Relaxed structures from a DFT study of these cases:
- a 2-atom Ti cluster on Si(111), with one CH3 on each top Si atom
- a single Ti adatom on Si(111), with one CH3 on each top Si atom
- a 3-atom Ti cluster on Si(111), with one CH3 on each top Si atom
- a 4-atom Ti cluster on Si(111), with one CH3 on each top Si atom
- a 5-atom Ti cluster on Si(111), with one CH3 on each top Si atom
- a 6-atom Ti cluster on Si(111), with one CH3 on each top Si atom

They can include metastable forms and reference structures, such as a clean host or a free molecule. Learned potentials proposed many of the starting structures, and made any amorphous part.

A slab (C9H36Si54Ti5, net moment 0.3 μB), relaxed in PBEsol with the first 27 atoms held:
104
Lattice="11.531 0 0 -5.7655 9.9861 0 0 0 29.4" pbc="T T F"
H 1.919 1.111 2
H 5.762 1.111 2
H 9.606 1.111 2
H -0.003 4.44 2
H 3.841 4.44 2
H 7.684 4.44 2
H -1.925 7.769 2
H 1.919 7.769 2
H 5.762 7.769 2
Si 1.919 1.111 3.496
Si 5.762 1.111 3.496
Si 9.606 1.111 3.496
Si -0.003 4.44 3.496
Si 3.841 4.44 3.496
Si 7.684 4.44 3.496
Si -1.925 7.769 3.496
Si 1.919 7.769 3.496
Si 5.762 7.769 3.496
Si 3.841 0.002 4.28
Si 7.684 0.002 4.28
Si 11.528 0.002 4.28
Si 1.919 3.33 4.28
Si 5.762 3.33 4.28
Si 9.606 3.33 4.28
Si -0.003 6.659 4.28
Si 3.841 6.659 4.28
Si 7.684 6.659 4.28
Si 3.84 0.001 6.628
Si 7.686 0.003 6.624
Si 11.526 0.001 6.624
Si 1.916 3.33 6.624
Si 5.759 3.333 6.626
Si 9.605 3.33 6.62
Si 0.001 6.657 6.624
Si 3.841 6.659 6.624
Si 7.685 6.66 6.625
Si -0.007 2.22 7.397
Si 3.836 2.221 7.401
Si 7.684 2.224 7.394
Si -1.922 5.548 7.394
Si 1.922 5.548 7.401
Si 5.763 5.551 7.401
Si -3.848 8.879 7.401
Si 0.001 8.877 7.396
Si 3.84 8.877 7.402
Si -0.019 2.226 9.743
Si 3.835 2.227 9.749
Si 7.702 2.232 9.739
Si -1.918 5.53 9.739
Si 1.925 5.548 9.747
Si 5.761 5.549 9.746
Si -3.849 8.867 9.75
Si 0.022 8.869 9.742
Si 3.846 8.874 9.748
Si 1.9 1.111 10.503
Si 5.776 1.117 10.482
Si 9.603 1.103 10.54
Si 0.008 4.44 10.539
Si 3.844 4.443 10.547
Si 7.683 4.446 10.533
Si -1.907 7.753 10.487
Si 5.761 7.763 10.548
Si 1.935 7.76 10.55
C 1.861 1.127 12.431
C 5.744 1.132 12.403
C 9.568 1.113 12.445
C 0.018 4.433 12.445
C 7.693 4.465 12.44
C -1.928 7.775 12.407
C 3.872 4.459 12.454
C 1.932 7.734 12.455
C 5.732 7.777 12.455
H 5.063 0.273 12.699
H 5.306 2.103 12.728
H -2.425 8.757 12.676
H 1.243 0.276 12.793
H 8.881 0.344 12.833
H 2.946 0.994 12.753
H 6.751 0.981 12.841
H 1.46 2.09 12.802
H 9.235 2.091 12.828
H -0.64 3.644 12.842
H 7.044 3.673 12.848
H 1.035 4.256 12.829
H 8.709 4.306 12.834
H 4.91 4.431 12.825
H 3.403 5.375 12.847
H 7.322 5.43 12.822
H -2.533 6.932 12.795
H 1.35 6.877 12.832
H 5.166 6.917 12.845
H 2.958 7.642 12.845
H -0.892 7.732 12.825
H 5.247 8.693 12.829
H 10.567 0.909 12.863
H 3.342 3.594 12.89
H -0.325 5.398 12.852
H 6.746 7.744 12.89
H 1.482 8.643 12.894
Ti 2.554 0.698 14.724
Ti 5.027 0.845 14.668
Ti -1.943 8.579 14.673
Ti 0.162 8.889 15.963
Ti 3.874 0.007 16.78

A slab (C9H36Si54Ti5, net moment 0.1 μB), relaxed in rev-vdW-DF2 with the first 27 atoms held:
104
Lattice="11.531 0 0 -5.7655 9.9861 0 0 0 29.4" pbc="T T F"
H 1.919 1.111 2
H 5.762 1.111 2
H 9.606 1.111 2
H -0.003 4.44 2
H 3.841 4.44 2
H 7.684 4.44 2
H -1.925 7.769 2
H 1.919 7.769 2
H 5.762 7.769 2
Si 1.919 1.111 3.496
Si 5.762 1.111 3.496
Si 9.606 1.111 3.496
Si -0.003 4.44 3.496
Si 3.841 4.44 3.496
Si 7.684 4.44 3.496
Si -1.925 7.769 3.496
Si 1.919 7.769 3.496
Si 5.762 7.769 3.496
Si 3.841 0.002 4.28
Si 7.684 0.002 4.28
Si 11.528 0.002 4.28
Si 1.919 3.33 4.28
Si 5.762 3.33 4.28
Si 9.606 3.33 4.28
Si -0.003 6.659 4.28
Si 3.841 6.659 4.28
Si 7.684 6.659 4.28
Si 3.84 0.001 6.639
Si 7.686 0.002 6.636
Si 11.528 0.001 6.636
Si 1.917 3.329 6.635
Si 5.759 3.332 6.637
Si 9.605 3.331 6.63
Si 0 6.658 6.636
Si 3.841 6.659 6.636
Si 7.684 6.659 6.637
Si -0.008 2.221 7.421
Si 3.837 2.22 7.427
Si 7.685 2.224 7.419
Si -1.923 5.548 7.419
Si 1.921 5.547 7.425
Si 5.763 5.55 7.427
Si -3.847 8.878 7.429
Si 0 8.878 7.424
Si 3.841 8.878 7.426
Si -0.016 2.225 9.775
Si 3.836 2.227 9.786
Si 7.698 2.229 9.774
Si -1.92 5.534 9.774
Si 1.923 5.548 9.781
Si 5.762 5.549 9.784
Si -3.848 8.871 9.788
Si 0.016 8.871 9.782
Si 3.846 8.876 9.782
Si 1.902 1.113 10.549
Si 5.774 1.117 10.534
Si -1.911 7.754 10.542
Si 9.604 1.106 10.582
Si 0.005 4.439 10.581
Si 3.843 4.444 10.588
Si 7.684 4.444 10.577
Si 1.933 7.761 10.586
Si 5.761 7.764 10.589
C 1.848 1.131 12.48
C 5.769 1.136 12.462
C 9.57 1.111 12.497
C 0.01 4.435 12.496
C 3.857 4.45 12.505
C 7.695 4.46 12.495
C -1.914 7.747 12.47
C 1.937 7.741 12.499
C 5.744 7.769 12.505
H 1.202 0.309 12.838
H 5.078 0.313 12.793
H 1.465 2.096 12.849
H 5.38 2.114 12.805
H -2.364 8.722 12.793
H 8.911 0.321 12.885
H 10.573 0.941 12.915
H 2.897 0.973 12.852
H 6.779 0.959 12.87
H 9.206 2.074 12.884
H -0.63 3.635 12.894
H 3.309 3.592 12.924
H 7.064 3.656 12.902
H 1.027 4.283 12.886
H 8.712 4.319 12.888
H 4.887 4.403 12.889
H -0.356 5.391 12.899
H 3.396 5.367 12.902
H 7.308 5.414 12.881
H -2.531 6.915 12.851
H 1.349 6.896 12.886
H 5.169 6.918 12.897
H 2.96 7.644 12.889
H -0.881 7.661 12.868
H 6.76 7.713 12.926
H 1.501 8.658 12.929
H 5.281 8.689 12.892
Ti 5.08 0.826 14.866
Ti -1.885 8.551 14.896
Ti 2.569 0.676 14.973
Ti 0.234 8.88 16.111
Ti 3.878 0.04 16.98

A slab (C9H36Si54Ti6, net moment 2 μB), relaxed in r2SCAN+rVV10 with the first 27 atoms held:
105
Lattice="11.531 0 0 -5.7655 9.9861 0 0 0 29.4" pbc="T T F"
H 1.919 1.111 2
H 5.762 1.111 2
H 9.606 1.111 2
H -0.003 4.44 2
H 3.841 4.44 2
H 7.684 4.44 2
H -1.925 7.769 2
H 1.919 7.769 2
H 5.762 7.769 2
Si 1.919 1.111 3.496
Si 5.762 1.111 3.496
Si 9.606 1.111 3.496
Si -0.003 4.44 3.496
Si 3.841 4.44 3.496
Si 7.684 4.44 3.496
Si -1.925 7.769 3.496
Si 1.919 7.769 3.496
Si 5.762 7.769 3.496
Si 3.841 0.002 4.28
Si 7.684 0.002 4.28
Si 11.528 0.002 4.28
Si 1.919 3.33 4.28
Si 5.762 3.33 4.28
Si 9.606 3.33 4.28
Si -0.003 6.659 4.28
Si 3.841 6.659 4.28
Si 7.684 6.659 4.28
Si 3.841 0.003 6.637
Si 7.681 0.002 6.636
Si 11.525 0.005 6.628
Si 1.915 3.332 6.63
Si 5.76 3.333 6.634
Si 9.604 3.33 6.628
Si -0.007 6.663 6.637
Si 3.837 6.659 6.634
Si 7.68 6.661 6.633
Si -0.009 2.223 7.421
Si 3.834 2.226 7.423
Si 7.682 2.224 7.423
Si -1.932 5.549 7.418
Si 1.912 5.55 7.423
Si 5.757 5.552 7.428
Si -3.853 8.884 7.419
Si -0.006 8.882 7.442
Si 3.839 8.881 7.421
Si -0.008 2.226 9.772
Si 3.823 2.235 9.775
Si 7.69 2.233 9.775
Si -1.931 5.538 9.769
Si 1.911 5.541 9.776
Si 5.756 5.555 9.783
Si -3.863 8.893 9.769
Si -0.006 8.885 9.807
Si 3.849 8.889 9.773
Si -1.954 7.762 10.534
Si 1.907 1.122 10.581
Si 5.753 1.144 10.553
Si 9.604 1.118 10.581
Si -0.014 4.44 10.581
Si 3.833 4.449 10.587
Si 7.674 4.448 10.584
Si 1.935 7.762 10.55
Si 5.76 7.774 10.582
C -1.998 7.763 12.441
C 9.619 1.099 12.483
C 1.891 1.152 12.48
C 5.771 1.187 12.469
C -0.052 4.423 12.48
C 7.665 4.43 12.491
C 3.812 4.456 12.493
C 1.973 7.732 12.467
C 5.774 7.774 12.489
H 6.413 0.339 12.802
H 6.176 2.137 12.835
H -1.068 4.258 12.843
H 2.604 6.915 12.836
H -1.338 6.963 12.821
H -3.016 7.623 12.823
H 0.922 7.59 12.819
H 2.354 8.702 12.825
H -1.615 8.756 12.771
H 10.264 0.301 12.856
H 2.542 0.391 12.922
H 8.622 0.932 12.9
H 0.884 0.993 12.868
H 4.749 1.036 12.862
H 9.992 2.042 12.885
H 2.238 2.119 12.852
H 0.577 3.627 12.881
H 4.347 3.596 12.9
H 8.224 3.576 12.878
H 2.791 4.421 12.879
H 6.644 4.367 12.874
H 8.117 5.333 12.905
H 0.289 5.368 12.916
H 4.287 5.356 12.887
H 6.346 6.929 12.876
H 4.763 7.701 12.892
H 6.224 8.689 12.881
Ti 5.725 0.375 14.844
Ti -1.291 8.117 14.786
Ti 1.28 8.165 14.843
Ti -0.177 6.375 16.249
Ti -2.28 9.915 16.289
Ti 0.044 8.911 16.948

A slab (C9H36Si54Ti6, net moment 3.8 μB), relaxed in r2SCAN+rVV10 with the first 27 atoms held:
105
Lattice="11.531 0 0 -5.7655 9.9861 0 0 0 29.4" pbc="T T F"
H 1.919 1.111 2
H 5.762 1.111 2
H 9.606 1.111 2
H -0.003 4.44 2
H 3.841 4.44 2
H 7.684 4.44 2
H -1.925 7.769 2
H 1.919 7.769 2
H 5.762 7.769 2
Si 1.919 1.111 3.496
Si 5.762 1.111 3.496
Si 9.606 1.111 3.496
Si -0.003 4.44 3.496
Si 3.841 4.44 3.496
Si 7.684 4.44 3.496
Si -1.925 7.769 3.496
Si 1.919 7.769 3.496
Si 5.762 7.769 3.496
Si 3.841 0.002 4.28
Si 7.684 0.002 4.28
Si 11.528 0.002 4.28
Si 1.919 3.33 4.28
Si 5.762 3.33 4.28
Si 9.606 3.33 4.28
Si -0.003 6.659 4.28
Si 3.841 6.659 4.28
Si 7.684 6.659 4.28
Si -0.002 0.004 6.63
Si 3.839 0.003 6.625
Si 7.685 0 6.63
Si 1.92 3.33 6.624
Si 5.758 3.328 6.624
Si 9.604 3.332 6.628
Si -0.004 6.658 6.628
Si 3.843 6.66 6.63
Si 7.685 6.659 6.628
Si -0.003 2.225 7.403
Si 3.838 2.22 7.406
Si 7.68 2.221 7.401
Si -1.925 5.55 7.41
Si 1.92 5.548 7.402
Si 5.764 5.545 7.401
Si -3.845 8.878 7.406
Si -0.007 8.879 7.402
Si 3.844 8.88 7.414
Si 7.665 2.228 9.748
Si 1.92 5.535 9.748
Si 5.762 5.53 9.748
Si -0.02 8.889 9.748
Si 0.009 2.232 9.751
Si 3.836 2.221 9.753
Si -1.924 5.55 9.76
Si -3.834 8.885 9.757
Si 3.841 8.88 9.771
Si 9.602 1.137 10.501
Si 1.898 7.761 10.495
Si 5.78 7.751 10.507
Si 1.917 1.114 10.554
Si 5.753 1.114 10.552
Si -0.003 4.446 10.554
Si 3.84 4.434 10.552
Si 7.688 4.439 10.552
Si -1.924 7.765 10.556
C 9.592 1.177 12.425
C 5.817 7.702 12.434
C 1.924 7.758 12.411
C 1.903 1.133 12.458
C 5.721 1.105 12.453
C 3.86 4.412 12.455
C 7.699 4.415 12.46
C 0.02 4.465 12.461
C -1.924 7.769 12.465
H 2.984 7.615 12.705
H 5.079 0.304 12.826
H 8.894 0.387 12.766
H 10.611 0.962 12.785
H 5.332 2.048 12.844
H 1.53 2.087 12.835
H 9.254 2.149 12.797
H 3.243 3.6 12.844
H 7.128 3.57 12.85
H 4.875 4.261 12.83
H 8.719 4.338 12.842
H 1.038 4.38 12.846
H -0.407 5.391 12.849
H 5.224 6.84 12.781
H 1.321 6.948 12.841
H 6.851 7.625 12.795
H 1.558 8.731 12.78
H 5.352 8.654 12.794
H 1.263 0.348 12.872
H 2.905 0.987 12.865
H 6.709 0.952 12.895
H -0.559 3.637 12.874
H 3.49 5.342 12.896
H 7.264 5.326 12.872
H -2.486 6.919 12.858
H -0.91 7.705 12.866
H -2.374 8.683 12.857
Ti 9.62 0.387 14.837
Ti 5.225 7.999 14.798
Ti 2.6 8.171 14.765
Ti 1.896 9.847 16.542
Ti 3.308 6.754 16.565
Ti 4.193 9.092 16.947

A slab (C9H36Si54Ti6, net moment 3.8 μB), relaxed in r2SCAN+rVV10 with the first 27 atoms held:
105
Lattice="11.531 0 0 -5.7655 9.9861 0 0 0 29.4" pbc="T T F"
H 1.919 1.111 2
H 5.762 1.111 2
H 9.606 1.111 2
H -0.003 4.44 2
H 3.841 4.44 2
H 7.684 4.44 2
H -1.925 7.769 2
H 1.919 7.769 2
H 5.762 7.769 2
Si 1.919 1.111 3.496
Si 5.762 1.111 3.496
Si 9.606 1.111 3.496
Si -0.003 4.44 3.496
Si 3.841 4.44 3.496
Si 7.684 4.44 3.496
Si -1.925 7.769 3.496
Si 1.919 7.769 3.496
Si 5.762 7.769 3.496
Si 3.841 0.002 4.28
Si 7.684 0.002 4.28
Si 11.528 0.002 4.28
Si 1.919 3.33 4.28
Si 5.762 3.33 4.28
Si 9.606 3.33 4.28
Si -0.003 6.659 4.28
Si 3.841 6.659 4.28
Si 7.684 6.659 4.28
Si 3.841 0.002 6.628
Si 7.682 0.003 6.629
Si 11.527 0 6.627
Si 1.92 3.327 6.629
Si 5.761 3.331 6.628
Si 9.606 3.331 6.631
Si -0.002 6.661 6.628
Si 3.839 6.658 6.622
Si 7.683 6.662 6.627
Si -0.003 2.218 7.405
Si 3.842 2.221 7.409
Si 7.683 2.223 7.409
Si 1.92 5.548 7.401
Si -1.926 5.553 7.403
Si 5.76 5.552 7.401
Si -3.847 8.88 7.406
Si -0.004 8.879 7.408
Si 3.838 8.875 7.4
Si 1.937 5.556 9.748
Si 5.747 5.561 9.748
Si 3.837 8.859 9.748
Si 0.008 2.211 9.755
Si 3.841 2.22 9.757
Si 7.671 2.223 9.762
Si -1.923 5.566 9.753
Si -3.846 8.88 9.754
Si -0.004 8.881 9.757
Si 9.601 1.096 10.498
Si 0.011 4.444 10.494
Si 7.673 4.459 10.508
Si 5.766 7.775 10.55
Si 1.928 1.108 10.555
Si 5.755 1.109 10.558
Si 3.843 4.435 10.553
Si -1.925 7.781 10.554
Si 1.91 7.767 10.552
C 9.602 1.046 12.424
C -0.014 4.433 12.412
C 7.663 4.476 12.434
C 1.948 1.117 12.458
C 5.76 1.097 12.464
C 3.862 4.437 12.46
C 1.898 7.733 12.459
C -1.943 7.799 12.458
C 5.759 7.783 12.457
H -1.074 4.258 12.694
H 10.255 0.239 12.78
H 2.538 0.285 12.848
H 8.572 0.902 12.783
H 2.382 2.041 12.846
H 9.991 2.038 12.765
H 0.617 3.616 12.796
H 4.481 3.624 12.844
H 8.265 3.6 12.761
H 6.64 4.385 12.818
H 0.319 5.391 12.829
H 4.258 5.377 12.848
H 8.124 5.406 12.802
H 2.507 6.912 12.843
H 0.883 7.606 12.841
H -2.962 7.734 12.844
H 4.748 7.656 12.849
H -1.505 8.723 12.842
H 6.16 8.72 12.848
H 6.319 0.242 12.851
H 0.945 1.036 12.885
H 4.745 1.033 12.861
H 6.219 1.999 12.877
H 2.86 4.305 12.874
H -1.383 6.966 12.891
H 6.374 6.975 12.859
H 2.29 8.662 12.877
Ti 9.621 1.681 14.791
Ti -0.632 3.973 14.775
Ti 8.367 4.13 14.856
Ti 0.182 2.56 16.537
Ti -1.647 5.449 16.589
Ti 9.264 3.114 16.95

A slab (C9H36Si54Ti6, net moment 2 μB), relaxed in r2SCAN+rVV10 with the first 27 atoms held:
105
Lattice="11.531 0 0 -5.7655 9.9861 0 0 0 29.4" pbc="T T F"
H 1.919 1.111 2
H 5.762 1.111 2
H 9.606 1.111 2
H -0.003 4.44 2
H 3.841 4.44 2
H 7.684 4.44 2
H -1.925 7.769 2
H 1.919 7.769 2
H 5.762 7.769 2
Si 1.919 1.111 3.496
Si 5.762 1.111 3.496
Si 9.606 1.111 3.496
Si -0.003 4.44 3.496
Si 3.841 4.44 3.496
Si 7.684 4.44 3.496
Si -1.925 7.769 3.496
Si 1.919 7.769 3.496
Si 5.762 7.769 3.496
Si 3.841 0.002 4.28
Si 7.684 0.002 4.28
Si 11.528 0.002 4.28
Si 1.919 3.33 4.28
Si 5.762 3.33 4.28
Si 9.606 3.33 4.28
Si -0.003 6.659 4.28
Si 3.841 6.659 4.28
Si 7.684 6.659 4.28
Si -0.001 0.019 6.637
Si 7.696 0.007 6.624
Si -1.908 3.331 6.638
Si 1.91 3.321 6.645
Si 5.754 3.317 6.627
Si 0.005 6.66 6.627
Si 3.83 6.655 6.63
Si 7.66 6.653 6.6
Si -1.919 9.981 6.625
Si 3.833 2.208 7.418
Si 7.692 2.228 7.398
Si 1.917 5.539 7.431
Si 5.751 5.538 7.392
Si -1.943 5.57 7.355
Si -3.849 8.863 7.366
Si 0.014 8.881 7.398
Si 3.85 8.879 7.402
Si 0 2.226 7.502
Si 7.687 2.255 9.744
Si -1.962 5.617 9.678
Si 5.757 5.555 9.735
Si -3.843 8.882 9.693
Si 0.03 8.902 9.742
Si 3.837 2.22 9.77
Si 1.921 5.563 9.793
Si 3.861 8.881 9.751
Si 0.031 2.277 9.924
Si 5.783 1.129 10.54
Si 9.588 1.112 10.528
Si 3.856 4.431 10.548
Si 7.692 4.476 10.522
Si -0.074 4.561 10.534
Si -1.91 7.826 10.503
Si 5.783 7.768 10.525
Si 1.965 1.051 10.611
Si 1.945 7.783 10.559
C 1.907 0.604 12.413
C 5.831 1.077 12.445
C 7.705 4.467 12.427
C -0.436 4.967 12.377
H -1.21 5.722 12.449
C 5.736 7.659 12.424
C -1.816 7.985 12.41
H -3.652 9.509 12.399
C 9.444 1.018 12.459
C 3.974 4.303 12.457
C 2.027 7.706 12.468
H 8.421 0.76 12.725
Ti 0.115 1.613 12.711
H 1.175 3.165 12.717
H 4.486 3.371 12.74
H -1.792 9.047 12.657
H 6.372 0.196 12.799
H 8.426 3.749 12.822
H 6.723 4.206 12.822
H 7.972 5.447 12.826
H 2.571 6.81 12.779
H 6.55 7.036 12.802
H 4.797 7.214 12.757
H -0.902 7.552 12.808
H 4.821 1.006 12.863
H 6.312 1.961 12.87
H -0.833 4.061 12.883
H 2.969 4.359 12.927
H 4.55 5.107 12.917
H 0.471 5.348 12.871
H -2.664 7.518 12.922
H 1.036 7.662 12.919
H 2.546 8.565 12.894
H 5.806 8.646 12.897
H 10.051 0.231 12.979
H 9.604 1.971 13.04
Ti 2.511 2.316 13.704
Ti 0.544 3.792 14.509
Ti -3.864 9.98 14.456
H 3.484 1.096 14.865
Ti 0.324 1.521 15.309
Ti 2.541 2.244 16.206

A slab (C9H36Si54Ti6, net moment 3.8 μB), relaxed in PBEsol with the first 27 atoms held:
105
Lattice="11.531 0 0 -5.7655 9.9861 0 0 0 29.4" pbc="T T F"
H 1.919 1.111 2
H 5.762 1.111 2
H 9.606 1.111 2
H -0.003 4.44 2
H 3.841 4.44 2
H 7.684 4.44 2
H -1.925 7.769 2
H 1.919 7.769 2
H 5.762 7.769 2
Si 1.919 1.111 3.496
Si 5.762 1.111 3.496
Si 9.606 1.111 3.496
Si -0.003 4.44 3.496
Si 3.841 4.44 3.496
Si 7.684 4.44 3.496
Si -1.925 7.769 3.496
Si 1.919 7.769 3.496
Si 5.762 7.769 3.496
Si 3.841 0.002 4.28
Si 7.684 0.002 4.28
Si 11.528 0.002 4.28
Si 1.919 3.33 4.28
Si 5.762 3.33 4.28
Si 9.606 3.33 4.28
Si -0.003 6.659 4.28
Si 3.841 6.659 4.28
Si 7.684 6.659 4.28
Si -0.001 0.006 6.625
Si 3.84 0.004 6.622
Si 7.684 0.002 6.627
Si 1.922 3.329 6.621
Si 5.76 3.33 6.622
Si 9.604 3.331 6.625
Si -3.846 6.66 6.625
Si -0.003 6.658 6.625
Si 3.844 6.662 6.626
Si -0.002 2.226 7.395
Si 3.841 2.221 7.4
Si 7.68 2.222 7.396
Si -1.925 5.55 7.398
Si 1.922 5.547 7.391
Si 5.764 5.548 7.396
Si -3.846 8.881 7.397
Si -0.007 8.879 7.393
Si 3.844 8.882 7.4
Si 0.007 2.229 9.741
Si 3.838 2.218 9.746
Si 7.662 2.227 9.742
Si -1.927 5.548 9.744
Si 1.921 5.527 9.734
Si 5.76 5.526 9.742
Si -3.839 8.883 9.744
Si -0.025 8.887 9.737
Si 3.841 8.877 9.752
Si 1.917 1.113 10.542
Si 5.754 1.109 10.546
Si 9.599 1.133 10.49
Si -0.006 4.445 10.535
Si 3.84 4.432 10.545
Si 7.689 4.439 10.541
Si 5.776 7.749 10.496
Si -1.929 7.762 10.537
Si 1.898 7.756 10.463
C 5.726 1.095 12.448
C 1.927 1.162 12.445
C 9.625 1.185 12.414
C 3.885 4.415 12.448
C 7.704 4.426 12.449
C 0.025 4.483 12.442
C -1.935 7.767 12.445
C 1.961 7.765 12.379
C 5.823 7.781 12.422
H 3.029 7.538 12.644
H 10.677 0.968 12.728
H 1.671 8.784 12.734
H 5.408 8.796 12.708
H 5.018 0.336 12.816
H 8.921 0.379 12.796
H 2.929 0.936 12.841
H 5.403 2.073 12.84
H 1.646 2.167 12.8
H 9.295 2.175 12.787
H 7.12 3.582 12.847
H 4.903 4.184 12.799
H 8.734 4.339 12.83
H 1.052 4.37 12.824
H -0.376 5.437 12.819
H -2.549 6.941 12.837
H 1.304 7 12.838
H 5.175 6.972 12.849
H 6.867 7.675 12.782
H -2.341 8.714 12.835
H 1.215 0.447 12.899
H 6.709 0.864 12.898
H 3.21 3.645 12.853
H -0.585 3.672 12.87
H 3.601 5.382 12.9
H 7.273 5.354 12.858
H -0.918 7.649 12.851
Ti 2.717 8.252 14.614
Ti 9.788 0.475 14.672
Ti 5.278 8.239 14.693
Ti 1.944 9.913 16.206
Ti 3.752 6.762 16.254
Ti 4.21 9.123 16.83

A slab (C9H36Si54Ti6, net moment 1.8 μB), relaxed in rev-vdW-DF2 with the first 27 atoms held:
105
Lattice="11.531 0 0 -5.7655 9.9861 0 0 0 29.4" pbc="T T F"
H 1.919 1.111 2
H 5.762 1.111 2
H 9.606 1.111 2
H -0.003 4.44 2
H 3.841 4.44 2
H 7.684 4.44 2
H -1.925 7.769 2
H 1.919 7.769 2
H 5.762 7.769 2
Si 1.919 1.111 3.496
Si 5.762 1.111 3.496
Si 9.606 1.111 3.496
Si -0.003 4.44 3.496
Si 3.841 4.44 3.496
Si 7.684 4.44 3.496
Si -1.925 7.769 3.496
Si 1.919 7.769 3.496
Si 5.762 7.769 3.496
Si 3.841 0.002 4.28
Si 7.684 0.002 4.28
Si 11.528 0.002 4.28
Si 1.919 3.33 4.28
Si 5.762 3.33 4.28
Si 9.606 3.33 4.28
Si -0.003 6.659 4.28
Si 3.841 6.659 4.28
Si 7.684 6.659 4.28
Si 3.84 0.003 6.631
Si 7.684 0 6.638
Si 11.528 0.003 6.638
Si 1.921 3.329 6.632
Si 5.762 3.33 6.633
Si 9.605 3.331 6.636
Si -0.005 6.657 6.635
Si 3.841 6.66 6.638
Si 7.685 6.659 6.636
Si -0.001 2.224 7.418
Si 3.841 2.22 7.42
Si 7.682 2.22 7.421
Si -1.926 5.549 7.425
Si 1.919 5.547 7.416
Si 5.764 5.548 7.419
Si -3.845 8.88 7.418
Si -0.007 8.877 7.415
Si 3.841 8.879 7.431
Si 0.009 2.229 9.774
Si 3.841 2.22 9.774
Si 7.673 2.226 9.777
Si -1.925 5.549 9.782
Si 1.921 5.533 9.77
Si 5.765 5.532 9.774
Si -3.839 8.884 9.773
Si -0.021 8.886 9.768
Si 3.841 8.878 9.796
Si 9.608 1.131 10.541
Si 1.897 7.758 10.524
Si 5.778 7.755 10.541
Si 1.921 1.113 10.577
Si 5.758 1.111 10.576
Si -0.004 4.444 10.578
Si 3.843 4.434 10.574
Si 7.688 4.439 10.583
Si -1.928 7.766 10.577
C 1.928 1.142 12.492
C 5.736 1.085 12.488
C 9.617 1.176 12.475
C 3.863 4.428 12.487
C 7.681 4.426 12.502
C 0.004 4.461 12.496
C 1.899 7.737 12.453
C -1.936 7.767 12.497
C 5.834 7.785 12.47
H 8.987 0.323 12.838
H 10.661 1.05 12.826
H 1.262 6.925 12.847
H 2.956 7.564 12.773
H 6.868 7.649 12.829
H 1.542 8.721 12.827
H 5.457 8.789 12.783
H 5.078 0.286 12.86
H 1.261 0.378 12.922
H 6.735 0.903 12.919
H 2.939 0.961 12.886
H 5.369 2.038 12.898
H 1.594 2.119 12.869
H 9.201 2.126 12.85
H -0.603 3.638 12.9
H 7.1 3.575 12.887
H 3.187 3.659 12.888
H 4.874 4.219 12.867
H 8.702 4.348 12.903
H 1.023 4.354 12.895
H 7.232 5.344 12.907
H -0.416 5.401 12.883
H 3.552 5.397 12.909
H -2.529 6.928 12.888
H 5.183 6.992 12.9
H -0.917 7.67 12.9
H -2.361 8.701 12.892
Ti 2.533 8.138 14.831
Ti 9.692 0.362 14.892
Ti 5.154 8.23 14.9
Ti 3.968 6.44 16.107
Ti 7.472 0.122 16.2
Ti 3.753 8.834 16.983
